Relaxed crystal structures

Ca3TiO4 (P-1), relaxed in r2SCAN+U:
{"group": "P-1", "cell": {"a": 6.619, "b": 6.638, "c": 8.085, "alpha": 89.72, "beta": 89.9, "gamma": 60.43}, "sites": [["Ca", "1a", 0, 0, 0], ["Ca", "2i", 0.1627, 0.6677, 0.3282], ["Ca", "2i", 0.1724, 0.1653, 0.3278], ["Ca", "2i", 0.3312, 0.336, 0.6737], ["Ca", "2i", 0.3377, 0.8283, 0.6743], ["Ti", "1c", 0, 0.5, 0], ["Ti", "1d", 0.5, 0, 0], ["Ti", "1e", 0.5, 0.5, 0], ["O", "1b", 0, 0, 0.5], ["O", "1f", 0.5, 0, 0.5], ["O", "1g", 0, 0.5, 0.5], ["O", "1h", 0.5, 0.5, 0.5], ["O", "2i", 0.1589, 0.6616, 0.8419], ["O", "2i", 0.1815, 0.159, 0.8433], ["O", "2i", 0.3278, 0.3454, 0.1498], ["O", "2i", 0.3453, 0.8257, 0.1525]]}

Mn2TiO4 (P-3m1), relaxed in r2SCAN+U:
{"group": "P-3m1", "cell": {"a": 6.213, "c": 5.246}, "sites": [["Mn", "1b", 0, 0, 0.5], ["Mn", "3e", 0.5, 0, 0], ["Ti", "2d", "1/3", "2/3", 0.5596], ["O", "2d", "1/3", "2/3", 0.2055], ["O", "6i", 0.8176, 0.1824, 0.2813]]}
